Relaxed point defects in NbTaO5 (P21/m)

Each is one defect in a periodic cell, named by the atoms that it adds and removes. Nearby atoms may have rearranged, and its site needn't be the most stable one. Unless it was free, the lattice is the bulk crystal's, which may come from another functional.

Ta in place of one O atom (Nb16O79Ta17, charge +5), loosely relaxed in r2SCAN:
112
Lattice="0.0881 7.6599 -7.85 0.0881 -7.6599 -7.85 -12.9486 0 -0.0151" pbc="T T T"
O -4.957 -0.919 -13.823
O -1.179 -0.804 -13.726
O -7.52 0.958 -13.685
Ta -0.469 0.95 -13.63
Nb -11.418 -2.881 -11.977
Ta -5.023 -0.976 -11.999
O -9.496 0.957 -11.975
Ta -5.023 2.891 -11.998
O -12.02 -0.899 -11.861
O -5.51 -2.879 -11.828
O -0.722 -2.92 -11.802
O -9.557 -2.816 -11.755
O -3.122 -1.121 -11.768
O -7.139 -0.962 -11.769
O -5.476 0.958 -11.781
O -0.96 0.956 -11.756
O -12.016 2.815 -11.844
O -7.138 2.877 -11.767
O -3.12 3.035 -11.774
Nb -11.306 0.958 -11.654
Ta -7.659 -2.872 -11.58
Ta -7.586 0.958 -11.592
Nb -1.284 -1.119 -11.505
Nb -1.284 3.03 -11.503
O -5.034 -4.775 -9.893
O -11.61 -2.886 -9.859
O -5.023 -0.962 -9.891
O -5.019 2.879 -9.891
O -11.608 4.815 -9.857
O -1.111 -4.837 -9.789
O -7.654 -2.872 -9.755
O -11.683 0.948 -9.839
O -7.73 0.957 -9.777
O -7.653 4.788 -9.755
O -1.164 -1.036 -9.718
O -1.169 2.946 -9.717
Nb -11.388 -6.703 -8.141
Ta -5.101 -4.77 -8.071
Ta -5.071 -0.954 -8.07
Ta -5.07 2.871 -8.069
Ta -5.101 6.686 -8.072
Nb -1.334 -4.637 -7.964
Nb -11.457 -2.868 -8.041
Nb -11.457 4.784 -8.039
Nb -1.335 6.551 -7.967
O -5.541 -6.702 -7.915
O -3.175 -4.643 -7.886
O -9.595 -2.866 -7.881
O -5.558 -2.862 -7.866
O -12 -0.952 -7.864
Nb -11.45 0.957 -7.906
O -9.597 0.959 -7.873
O -5.564 0.958 -7.899
O -0.797 0.958 -7.87
O -11.998 2.867 -7.874
O -9.595 4.784 -7.879
O -5.558 4.778 -7.866
O -3.176 6.557 -7.895
O -12.009 -4.853 -7.778
O -7.204 -4.782 -7.844
O -0.768 -2.849 -7.792
O -7.203 -0.953 -7.844
O -3.157 -0.927 -7.849
O -3.156 2.847 -7.845
O -7.202 2.869 -7.845
O -0.766 4.763 -7.796
O -7.204 6.698 -7.842
O -12.012 6.771 -7.763
O -9.595 -6.703 -7.698
O -0.803 -6.703 -7.744
Ta -7.702 -2.861 -7.656
Nb -1.304 -0.907 -7.681
Ta -7.684 0.958 -7.655
Nb -1.304 2.825 -7.677
Ta -7.702 4.777 -7.656
Ta -7.663 -6.702 -7.649
O -5.048 -4.824 -5.973
O -5.059 -0.939 -5.962
O -11.678 0.963 -5.972
O -5.062 2.856 -5.962
O -1.254 -4.949 -5.876
O -11.591 -2.893 -5.941
O -11.594 4.797 -5.942
O -7.733 -2.869 -5.83
O -1.196 -0.949 -5.83
O -7.719 0.958 -5.835
O -1.189 2.863 -5.828
O -7.732 4.782 -5.83
Nb -11.505 -2.864 -4.127
Ta -5.123 -0.955 -4.142
Nb -11.481 0.957 -4.129
Ta -5.123 2.87 -4.142
O -5.598 -2.865 -3.978
O -0.809 -2.829 -3.954
O -12.018 -0.947 -3.959
O -9.63 0.958 -3.992
O -9.645 -2.927 -3.903
O -7.25 -0.956 -3.913
O -3.199 -0.926 -3.907
Nb -1.344 -0.915 -3.891
O -5.611 0.958 -3.942
O -0.792 0.956 -3.92
O -3.198 2.836 -3.913
Nb -1.343 2.826 -3.887
O -12.018 2.861 -3.949
O -7.25 2.871 -3.911
Ta -7.746 -2.872 -3.729
Ta -7.734 0.958 -3.725
O -11.608 0.952 -2.065
O -5.128 -0.967 -2.044
O -1.193 -0.907 -1.941
O -7.838 0.956 -1.898

Ta in place of one O atom (Nb16O79Ta17, charge +7), loosely relaxed in r2SCAN:
112
Lattice="0.0881 7.6599 -7.85 0.0881 -7.6599 -7.85 -12.9486 0 -0.0151" pbc="T T T"
O -8.327 0.312 -14.377
O -10.815 0.292 -14.294
O -5.128 -0.881 -13.833
Ta -9.534 -1.199 -13.69
O -1.02 -0.909 -13.706
O -9.521 0.481 -12.055
Ta -5.024 -0.905 -11.998
O -11.859 2.847 -12.011
O -9.535 -2.248 -11.896
O -3.138 -0.856 -11.897
O -7.323 2.854 -11.918
Ta -5.018 2.907 -11.944
Nb -11.546 -2.872 -11.776
O -5.609 -2.832 -11.847
O -0.628 -2.846 -11.812
O -5.644 1 -11.818
O -0.598 1.003 -11.762
O -11.978 -0.895 -11.699
O -7.183 -0.893 -11.719
O -3.149 2.863 -11.683
Ta -7.653 -2.833 -11.562
Nb -1.255 -0.894 -11.599
Nb -1.256 2.902 -11.554
Nb -11.432 0.984 -11.549
Ta -7.699 0.988 -11.469
O -5.19 -4.733 -9.857
O -11.342 -2.962 -9.911
O -5.039 -0.923 -9.895
O -5.191 2.878 -9.861
O -11.302 4.517 -9.873
O -1.055 -4.746 -9.762
O -7.772 -2.928 -9.771
O -1.262 -0.944 -9.796
O -11.288 1.158 -9.798
O -1.077 2.88 -9.751
O -7.905 4.588 -9.796
O -7.863 1.103 -9.71
O -12.208 6.656 -8.277
O -7.038 6.664 -8.236
Ta -5.044 -0.916 -8.053
Nb -11.506 4.822 -8.12
Ta -4.954 6.622 -8.062
Nb -11.764 -6.707 -8
Ta -7.456 -6.719 -8
Ta -5.012 -4.694 -8.021
O -3.151 -4.664 -7.957
Nb -11.471 -2.819 -7.965
O -11.961 -0.93 -8.019
Ta -5.044 2.859 -8.02
Ta -7.702 4.84 -7.953
O -5.486 -6.7 -7.916
O -5.579 -2.827 -7.882
O -0.712 -2.824 -7.884
O -7.268 -0.932 -7.926
O -5.616 0.984 -7.888
O -0.685 0.984 -7.875
O -3.172 2.842 -7.923
O -5.631 4.758 -7.858
O -0.789 -6.686 -7.836
O -9.601 -2.881 -7.787
O -3.178 -0.894 -7.787
O -0.648 4.73 -7.814
O -9.603 5.577 -7.783
O -11.983 -4.771 -7.709
O -7.229 -4.795 -7.727
Ta -7.709 -2.834 -7.681
O -9.597 0.949 -7.699
Nb -11.482 0.991 -7.663
O -7.327 2.926 -7.68
O -3.154 6.236 -7.683
Nb -1.301 6.607 -7.651
Nb -1.282 -4.684 -7.633
Nb -1.281 -0.918 -7.646
Ta -7.717 0.973 -7.612
Nb -1.295 2.847 -7.633
O -11.878 2.919 -7.638
O -11.629 -2.69 -5.967
O -5.238 -0.918 -5.953
O -8.033 5.248 -5.954
O -5.062 -4.78 -5.94
O -5.083 2.864 -5.924
O -11.196 5.265 -5.921
O -1.318 -4.738 -5.828
O -7.685 -2.766 -5.836
O -1.119 -0.922 -5.845
O -11.645 0.786 -5.826
O -7.656 0.862 -5.777
O -1.294 2.843 -5.817
Nb -11.566 -2.857 -4.143
Ta -5.105 -0.941 -4.127
O -3.222 -0.95 -4.131
O -9.656 0.941 -4.08
O -11.963 2.885 -4.054
Ta -5.112 2.885 -4.087
O -9.67 -2.736 -4.04
O -7.381 2.915 -4.003
O -5.661 -2.864 -3.929
O -0.764 -2.862 -3.864
Ta -7.814 -2.85 -3.873
Nb -11.531 0.911 -3.876
O -5.659 0.985 -3.873
Ta -7.794 0.967 -3.835
O -0.75 0.974 -3.817
O -3.238 2.911 -3.83
O -12.054 -0.956 -3.686
O -7.299 -0.942 -3.738
Nb -1.376 -0.947 -3.711
Nb -1.35 2.866 -3.714
O -4.916 -0.958 -2.035
O -1.577 -0.901 -1.912
O -8.147 1.049 -1.895
O -11.184 1.061 -1.884

Ta in place of one O atom (Nb16O79Ta17, charge +2, atomic moments summing to 0.7 μB), loosely relaxed in r2SCAN:
112
Lattice="0.0881 7.6599 -7.85 0.0881 -7.6599 -7.85 -12.9486 0 -0.0151" pbc="T T T"
O -5.077 -0.814 -13.787
O -11.381 0.96 -13.839
O -7.624 0.955 -13.825
O -1.148 -0.993 -13.658
Nb -11.473 -2.869 -12.042
Nb -11.44 0.959 -12.028
Ta -7.683 0.959 -11.982
O -7.221 -0.979 -11.906
Ta -4.989 -1.027 -11.937
O -7.227 2.895 -11.909
Ta -4.996 2.935 -11.934
O -9.572 -2.908 -11.821
O -11.966 -0.953 -11.81
O -3.11 -0.95 -11.802
O -0.688 0.958 -11.803
O -11.968 2.87 -11.809
O -3.114 2.866 -11.802
Ta -7.699 -2.875 -11.666
O -5.521 -2.914 -11.725
O -0.709 -2.869 -11.729
O -9.547 0.96 -11.657
Nb -1.216 -0.945 -11.535
Nb -1.221 2.862 -11.536
Ta -5.532 0.952 -10.075
O -11.519 -2.875 -9.92
O -11.593 0.959 -9.912
O -7.431 0.954 -9.862
O -11.52 4.794 -9.92
O -5.074 -4.813 -9.812
O -7.653 -2.828 -9.807
O -4.992 -0.955 -9.802
O -4.989 2.855 -9.799
O -7.653 4.74 -9.807
O -1.233 -4.822 -9.727
O -1.247 -0.911 -9.724
O -1.249 2.825 -9.724
Nb -11.534 -6.702 -8.113
Nb -11.516 -2.878 -8.116
Nb -11.546 0.958 -8.118
Nb -11.516 4.794 -8.116
O -9.592 0.958 -8.005
O -9.612 -6.703 -7.941
Ta -7.754 -6.703 -7.93
O -5.573 -6.703 -7.922
O -12.03 -4.789 -7.886
O -7.253 -4.785 -7.884
Ta -5.042 -4.819 -7.904
O -9.613 -2.861 -7.888
O -0.756 -2.874 -7.87
O -12.022 -0.959 -7.883
O -7.191 -0.931 -7.868
O -5.463 0.958 -7.895
O -7.192 2.845 -7.868
O -12.022 2.876 -7.883
O -9.613 4.776 -7.888
O -0.755 4.79 -7.87
O -12.03 6.705 -7.886
O -7.253 6.699 -7.886
Ta -5.042 6.733 -7.908
O -0.753 -6.702 -7.803
O -3.178 -4.787 -7.813
O -5.525 -2.903 -7.828
O -3.162 -0.977 -7.803
O -0.742 0.959 -7.794
O -3.162 2.901 -7.801
O -5.527 4.816 -7.83
O -3.177 6.703 -7.815
Ta -7.748 -2.871 -7.747
Ta -5.02 -1.041 -7.716
Ta -7.773 0.957 -7.725
Ta -5.02 2.956 -7.711
Ta -7.748 4.785 -7.748
Nb -1.257 -4.783 -7.607
Nb -1.239 -0.967 -7.607
Nb -1.239 2.886 -7.607
Nb -1.257 6.701 -7.608
O -11.581 -2.874 -5.999
O -11.491 0.959 -6.001
O -11.58 4.792 -5.999
O -5.169 -4.934 -5.934
O -7.694 -2.827 -5.898
O -5.123 -0.971 -5.862
O -7.74 0.956 -5.895
O -5.121 2.878 -5.86
O -7.692 4.742 -5.899
O -1.237 -4.753 -5.808
O -1.262 -0.99 -5.803
O -1.262 2.905 -5.803
Nb -11.564 -2.876 -4.192
Nb -11.575 0.958 -4.193
O -9.662 -2.834 -3.97
O -12.082 -0.954 -3.968
O -12.08 2.87 -3.968
O -0.8 -2.875 -3.879
O -5.61 -2.836 -3.876
O -3.221 -0.955 -3.909
O -7.29 -0.942 -3.939
Ta -5.09 -0.949 -3.885
O -9.662 0.957 -3.94
Ta -7.8 0.957 -3.881
O -5.6 0.956 -3.949
O -0.801 0.958 -3.943
O -7.29 2.856 -3.939
Ta -5.09 2.861 -3.88
O -3.22 2.873 -3.907
Ta -7.79 -2.869 -3.816
Nb -1.302 -0.96 -3.682
Nb -1.301 2.877 -3.682
O -11.628 0.959 -2.069
O -5.161 -0.935 -1.964
O -7.731 0.957 -1.994
O -1.321 -0.924 -1.877

Ta in place of one O atom (Nb16O79Ta17, charge +4, atomic moments summing to 0.6 μB), loosely relaxed in r2SCAN:
112
Lattice="0.0881 7.6599 -7.85 0.0881 -7.6599 -7.85 -12.9486 0 -0.0151" pbc="T T T"
O -4.942 -0.906 -13.808
Ta -0.101 0.462 -13.773
O -1.407 -1.004 -13.689
O -7.542 1.023 -13.66
O -11.997 -0.835 -12.296
Nb -11.446 -2.929 -11.999
Ta -5.056 -0.95 -11.983
Ta -5.013 2.912 -11.989
O -9.507 0.97 -11.899
O -3.091 2.901 -11.943
O -5.527 -2.859 -11.816
O -0.691 -2.925 -11.785
O -9.578 -2.839 -11.773
O -7.167 -0.934 -11.786
O -0.744 0.837 -11.766
O -5.491 0.988 -11.774
O -11.915 2.792 -11.713
O -7.146 2.907 -11.725
Ta -7.677 -2.851 -11.585
O -3.177 -1.084 -11.631
Ta -7.601 0.991 -11.574
Nb -1.245 2.856 -11.642
Nb -1.331 -1.109 -11.507
Nb -11.32 0.946 -11.531
O -4.957 -4.732 -9.872
O -11.596 -2.61 -9.916
O -5.13 -0.92 -9.882
O -4.965 2.929 -9.888
O -1.241 -4.778 -9.77
O -7.665 -2.822 -9.759
O -11.605 0.612 -9.76
O -7.731 0.979 -9.751
O -1.233 2.832 -9.83
O -11.609 4.975 -9.846
O -1.098 -1.075 -9.717
O -7.66 4.839 -9.745
Nb -11.393 -6.631 -8.155
Nb -11.464 -2.792 -8.09
Ta -5.068 -0.91 -8.062
Ta -5.073 2.927 -8.058
Ta -5.128 6.748 -8.071
O -0.701 -6.738 -7.978
O -11.932 -4.774 -8.03
Ta -5.065 -4.726 -8.043
O -11.972 2.879 -8.04
Nb -11.508 4.841 -8.041
O -3.22 6.851 -7.968
O -5.567 -6.645 -7.904
O -7.201 -4.731 -7.865
Nb -1.299 -4.729 -7.909
O -9.596 -2.782 -7.917
O -5.554 -2.823 -7.861
O -3.165 -0.916 -7.937
O -5.562 1.012 -7.892
O -0.782 0.967 -7.885
O -7.21 2.919 -7.858
O -5.561 4.829 -7.86
O -9.628 4.89 -7.854
Nb -1.387 6.629 -7.895
O -7.216 -0.908 -7.808
Nb -11.468 0.992 -7.81
O -9.608 1.022 -7.814
O -3.155 2.93 -7.827
O -0.761 4.766 -7.847
O -7.231 6.75 -7.802
O -9.593 -6.612 -7.684
O -3.151 -4.693 -7.721
O -0.76 -2.894 -7.697
Ta -7.708 -2.817 -7.658
O -12.019 -0.947 -7.681
Nb -1.301 -0.926 -7.661
Nb -1.297 2.859 -7.735
Ta -7.734 4.83 -7.659
Ta -7.676 -6.637 -7.63
Ta -7.685 1.005 -7.643
O -12.042 6.838 -7.438
O -5.149 -4.77 -5.963
O -11.492 -3.047 -5.971
O -5.053 -0.894 -5.96
O -5.083 2.894 -5.954
O -11.608 4.564 -5.95
O -0.963 -5.383 -5.922
O -11.704 1.075 -5.916
O -1.15 2.822 -5.854
O -7.761 -2.856 -5.827
O -1.339 -0.891 -5.836
O -7.707 1.02 -5.821
O -7.737 4.795 -5.828
Nb -11.511 -2.903 -4.171
O -0.811 -2.956 -4.107
O -12.07 -1.001 -4.127
Ta -5.11 -0.932 -4.133
Ta -5.125 2.893 -4.128
O -5.593 -2.841 -3.975
Nb -11.509 0.918 -4.04
O -9.645 0.95 -3.989
O -3.197 2.849 -3.969
O -9.649 -2.889 -3.869
O -3.216 -0.966 -3.869
O -7.264 -0.931 -3.93
O -5.613 0.985 -3.925
Nb -1.342 2.798 -3.903
O -7.255 2.894 -3.877
Nb -1.336 -1.014 -3.831
O -0.821 0.917 -3.841
O -12.009 2.831 -3.78
Ta -7.754 -2.842 -3.727
Ta -7.744 0.974 -3.716
O -11.615 0.59 -2.071
O -1.201 -1.141 -1.971
O -5.212 -0.935 -2.043
O -7.848 0.976 -1.888

Ta in place of one O atom (Nb16O79Ta17, charge +6, atomic moments summing to 0.7 μB), loosely relaxed in r2SCAN:
112
Lattice="0.0881 7.6599 -7.85 0.0881 -7.6599 -7.85 -12.9486 0 -0.0151" pbc="T T T"
O -4.94 -0.918 -13.817
O -1.282 -0.712 -13.746
Ta -0.368 0.913 -13.647
O -7.55 0.961 -13.644
O -12.042 -0.67 -12.176
O -12.016 2.624 -12.096
Nb -11.428 -2.884 -12.013
Ta -5.059 -0.987 -11.998
Ta -5.053 2.903 -11.997
O -0.689 -2.869 -11.888
O -9.471 0.958 -11.861
O -5.536 -2.886 -11.837
O -7.145 -0.965 -11.758
O -5.472 0.959 -11.768
O -0.987 0.952 -11.752
O -7.143 2.882 -11.753
O -9.581 -2.764 -11.738
O -3.16 -1.208 -11.716
O -3.15 3.112 -11.745
Ta -7.676 -2.878 -11.573
Nb -1.333 3.001 -11.559
Nb -1.344 -1.093 -11.549
Ta -7.556 0.96 -11.54
Nb -11.246 0.961 -11.446
O -5.032 -4.769 -9.892
O -11.643 -2.711 -9.906
O -5.049 -0.961 -9.887
O -5.036 2.881 -9.887
O -11.643 4.678 -9.9
O -1.099 -4.741 -9.825
O -7.654 -2.874 -9.751
O -1.086 -1.032 -9.76
O -1.099 2.943 -9.766
O -11.542 0.915 -9.702
O -7.728 0.957 -9.728
O -7.653 4.792 -9.749
Nb -11.387 -6.7 -8.093
Ta -5.094 -4.769 -8.07
Nb -11.457 -2.846 -8.083
Ta -5.077 -0.957 -8.067
Ta -5.076 2.875 -8.066
Nb -11.458 4.772 -8.077
Ta -5.098 6.687 -8.074
Nb -1.328 -4.651 -8.012
Nb -1.333 6.558 -8.036
O -5.547 -6.7 -7.901
O -3.167 -4.667 -7.901
O -9.603 -2.889 -7.927
O -5.561 -2.864 -7.854
O -3.148 -0.937 -7.888
O -5.556 0.96 -7.885
O -0.771 0.958 -7.915
O -3.148 2.853 -7.878
O -9.603 4.819 -7.922
O -5.562 4.782 -7.854
O -3.172 6.582 -7.934
O -0.802 -6.709 -7.769
O -12.003 -4.835 -7.805
O -7.2 -4.782 -7.821
O -0.769 -2.852 -7.759
O -7.202 -0.955 -7.823
O -11.981 -0.945 -7.802
O -11.976 2.861 -7.836
O -7.201 2.873 -7.827
O -0.767 4.765 -7.77
O -7.201 6.7 -7.815
O -12.02 6.758 -7.754
O -9.594 -6.702 -7.69
Ta -7.707 -2.865 -7.65
Nb -1.302 -0.912 -7.745
Nb -11.436 0.96 -7.701
O -9.592 0.962 -7.727
Nb -1.302 2.827 -7.741
Ta -7.707 4.783 -7.65
Ta -7.651 -6.7 -7.61
Ta -7.663 0.96 -7.608
O -5.042 -4.823 -5.966
O -11.549 -2.899 -5.97
O -5.046 -0.931 -5.96
O -5.049 2.851 -5.959
O -11.558 4.785 -5.967
O -1.308 -5.074 -5.891
O -1.188 -0.887 -5.866
O -11.789 0.975 -5.857
O -1.175 2.812 -5.862
O -7.773 -2.862 -5.825
O -7.68 0.96 -5.792
O -7.772 4.774 -5.824
Nb -11.511 -2.868 -4.166
O -0.78 -2.876 -4.051
Ta -5.122 -0.956 -4.141
Ta -5.123 2.872 -4.139
O -5.621 -2.858 -3.988
O -11.985 -0.972 -3.957
Nb -1.344 -0.931 -3.966
Nb -11.467 0.954 -4.006
O -9.627 0.956 -3.966
Nb -1.343 2.841 -3.955
O -9.665 -2.972 -3.884
O -7.255 -0.954 -3.902
O -3.191 -0.962 -3.917
O -5.603 0.959 -3.921
O -0.821 0.957 -3.855
O -11.98 2.887 -3.923
O -7.256 2.871 -3.896
O -3.189 2.872 -3.923
Ta -7.761 -2.865 -3.722
Ta -7.715 0.958 -3.689
O -5.136 -0.971 -2.045
O -1.168 -1.01 -1.989
O -11.699 0.931 -2.032
O -7.837 0.956 -1.866

Nb in place of one O atom (Nb17O79Ta16, charge +1), loosely relaxed in r2SCAN:
112
Lattice="0.0881 7.6599 -7.85 0.0881 -7.6599 -7.85 -12.9486 0 -0.0151" pbc="T T T"
O -4.991 -0.938 -13.798
Nb -0.392 0.952 -13.839
O -1.185 -0.876 -13.668
O -7.514 0.957 -13.682
Nb -11.437 -2.878 -11.992
Ta -5.016 -0.964 -11.961
O -9.531 0.96 -11.952
Ta -5.015 2.881 -11.961
O -0.696 -2.868 -11.861
O -11.948 -0.941 -11.868
O -11.947 2.858 -11.865
O -9.546 -2.867 -11.75
O -5.504 -2.876 -11.815
O -7.166 -0.959 -11.768
O -5.49 0.959 -11.77
O -7.165 2.876 -11.768
O -3.13 -1.008 -11.746
Nb -11.399 0.959 -11.71
O -0.784 0.959 -11.712
O -3.13 2.932 -11.746
Ta -7.667 -2.874 -11.596
Ta -7.644 0.959 -11.621
Nb -1.25 -1.035 -11.539
Nb -1.249 2.954 -11.539
O -5.054 -4.768 -9.876
O -11.555 -2.856 -9.886
O -5.063 -0.97 -9.875
O -5.062 2.886 -9.875
O -11.555 4.77 -9.886
O -1.207 -4.609 -9.811
O -7.634 -2.874 -9.761
O -11.669 0.956 -9.822
O -7.727 0.958 -9.783
O -7.633 4.789 -9.761
O -1.167 -1.038 -9.736
O -1.168 2.945 -9.737
O -0.766 -6.704 -8.151
Nb -11.44 -6.706 -8.052
Nb -11.483 -2.872 -8.058
Nb -11.482 4.781 -8.058
Ta -5.065 -4.785 -8.041
Ta -5.048 -0.961 -8.04
Ta -5.047 2.875 -8.04
Ta -5.065 6.7 -8.041
O -5.548 -6.702 -7.901
O -3.175 -4.839 -7.858
Nb -1.29 -4.754 -7.868
O -9.584 -2.865 -7.889
O -5.538 -2.871 -7.852
O -12.012 -0.95 -7.868
O -3.162 -0.984 -7.866
Nb -11.485 0.954 -7.891
O -5.545 0.957 -7.896
O -0.808 0.955 -7.869
O -12.012 2.862 -7.868
O -3.162 2.896 -7.865
O -9.584 4.775 -7.89
O -5.537 4.786 -7.852
Nb -1.289 6.665 -7.866
O -3.175 6.755 -7.857
O -11.965 -4.792 -7.834
O -7.213 -4.785 -7.84
O -0.725 -2.863 -7.762
O -7.214 -0.955 -7.848
O -9.595 0.957 -7.839
O -7.213 2.87 -7.848
O -0.726 4.773 -7.763
O -11.966 6.704 -7.838
O -7.212 6.7 -7.84
O -9.585 -6.705 -7.681
Ta -7.69 -6.702 -7.664
Ta -7.71 -2.866 -7.675
Nb -1.268 -0.952 -7.658
Ta -7.699 0.957 -7.678
Nb -1.268 2.865 -7.658
Ta -7.709 4.781 -7.675
O -11.501 -2.844 -5.96
O -5.102 -0.933 -5.953
O -5.102 2.85 -5.952
O -11.502 4.762 -5.961
O -5.079 -4.805 -5.948
O -11.699 0.959 -5.938
O -1.277 -4.884 -5.819
O -7.72 -2.868 -5.837
O -1.244 -0.907 -5.829
O -7.687 0.957 -5.845
O -1.245 2.816 -5.828
O -7.72 4.783 -5.837
Nb -11.525 -2.865 -4.141
Ta -5.109 -0.952 -4.117
Ta -5.109 2.869 -4.117
O -5.591 -2.867 -3.965
O -0.783 -2.875 -4.014
O -12.061 -0.955 -3.952
Nb -11.532 0.958 -4.038
O -9.636 0.959 -3.993
O -12.062 2.872 -3.954
O -9.634 -2.875 -3.899
O -7.269 -0.953 -3.912
O -3.224 -0.941 -3.938
O -5.606 0.958 -3.923
O -7.269 2.869 -3.912
O -3.224 2.862 -3.938
Nb -1.331 -0.946 -3.81
O -0.855 0.958 -3.833
Nb -1.331 2.867 -3.812
Ta -7.754 -2.869 -3.746
Ta -7.762 0.959 -3.747
O -11.69 0.963 -2.073
O -1.295 -1.14 -1.962
O -5.141 -0.975 -2.026
O -7.826 0.957 -1.903

Nb in place of one O atom (Nb17O79Ta16, charge +3), loosely relaxed in r2SCAN:
112
Lattice="0.0881 7.6599 -7.85 0.0881 -7.6599 -7.85 -12.9486 0 -0.0151" pbc="T T T"
O -4.954 -0.91 -13.808
O -1.391 -1.131 -13.67
Nb -0.142 0.499 -13.744
O -7.513 1.016 -13.675
O -12.051 -0.877 -12.207
Nb -11.457 -2.903 -11.994
Ta -5.04 -0.946 -11.977
O -9.493 0.97 -11.959
Ta -5.011 2.915 -11.984
O -3.099 2.936 -11.912
O -5.517 -2.855 -11.816
O -9.577 -2.821 -11.777
O -7.167 -0.935 -11.786
O -5.488 0.989 -11.773
O -0.695 -2.944 -11.727
O -3.165 -1.003 -11.656
O -0.756 0.873 -11.714
O -11.912 2.828 -11.712
O -7.148 2.91 -11.737
Ta -7.682 -2.848 -11.593
Nb -11.316 0.982 -11.633
Ta -7.602 0.99 -11.591
Nb -1.246 2.87 -11.625
Nb -1.307 -1.093 -11.519
O -4.969 -4.731 -9.872
O -11.581 -2.657 -9.902
O -5.121 -0.93 -9.881
O -4.979 2.926 -9.886
O -1.249 -4.8 -9.762
O -7.662 -2.83 -9.765
O -11.597 0.642 -9.808
O -7.732 0.983 -9.768
O -1.239 2.853 -9.814
O -11.596 4.973 -9.847
O -1.132 -1.097 -9.709
O -7.655 4.831 -9.749
Nb -11.393 -6.647 -8.12
Nb -11.467 -2.809 -8.077
Ta -5.066 -0.912 -8.057
Ta -5.069 2.917 -8.054
Ta -5.111 6.739 -8.064
O -0.707 -6.728 -7.963
O -11.936 -4.784 -7.996
Ta -5.065 -4.729 -8.042
O -11.985 2.872 -8.029
Nb -11.515 4.837 -8.04
O -5.556 -6.652 -7.908
O -7.201 -4.736 -7.866
Nb -1.298 -4.741 -7.896
O -9.592 -2.802 -7.911
O -5.553 -2.826 -7.858
O -3.172 -0.921 -7.915
Nb -11.481 0.974 -7.891
O -5.563 1.005 -7.898
O -0.782 0.957 -7.885
O -7.214 2.912 -7.859
O -0.759 4.747 -7.876
O -5.555 4.821 -7.858
O -9.626 4.872 -7.851
O -3.212 6.839 -7.949
O -7.221 -0.914 -7.82
O -9.605 0.988 -7.834
O -3.158 2.904 -7.827
Nb -1.369 6.616 -7.842
O -7.226 6.74 -7.814
O -9.583 -6.635 -7.681
O -3.156 -4.684 -7.743
O -0.755 -2.905 -7.695
Ta -7.709 -2.823 -7.665
O -12.028 -0.96 -7.708
Nb -1.297 -0.942 -7.661
Ta -7.702 0.998 -7.654
Nb -1.291 2.849 -7.721
Ta -7.734 4.823 -7.667
Ta -7.669 -6.648 -7.644
O -12.058 6.811 -7.474
O -5.137 -4.774 -5.962
O -11.488 -3.02 -5.965
O -5.071 -0.894 -5.958
O -5.087 2.888 -5.953
O -1.045 -5.322 -5.899
O -11.658 1.053 -5.94
O -11.617 4.586 -5.948
O -7.752 -2.855 -5.832
O -1.331 -0.905 -5.833
O -7.706 1.013 -5.828
O -1.162 2.835 -5.847
O -7.731 4.795 -5.833
Nb -11.51 -2.879 -4.163
O -0.802 -2.938 -4.086
O -12.072 -0.988 -4.1
Ta -5.102 -0.927 -4.128
Nb -11.514 0.94 -4.072
Ta -5.12 2.895 -4.125
O -5.59 -2.839 -3.975
O -9.64 0.951 -3.975
O -3.201 2.856 -3.965
O -9.642 -2.865 -3.873
O -3.214 -0.956 -3.882
O -7.263 -0.928 -3.928
O -0.812 0.923 -3.858
O -5.606 0.988 -3.923
Nb -1.338 2.805 -3.882
O -7.257 2.896 -3.887
Nb -1.326 -1.005 -3.807
O -12.021 2.839 -3.802
Ta -7.751 -2.839 -3.733
Ta -7.749 0.977 -3.727
O -11.614 0.657 -2.059
O -1.215 -1.11 -1.958
O -5.202 -0.943 -2.04
O -7.831 0.978 -1.894
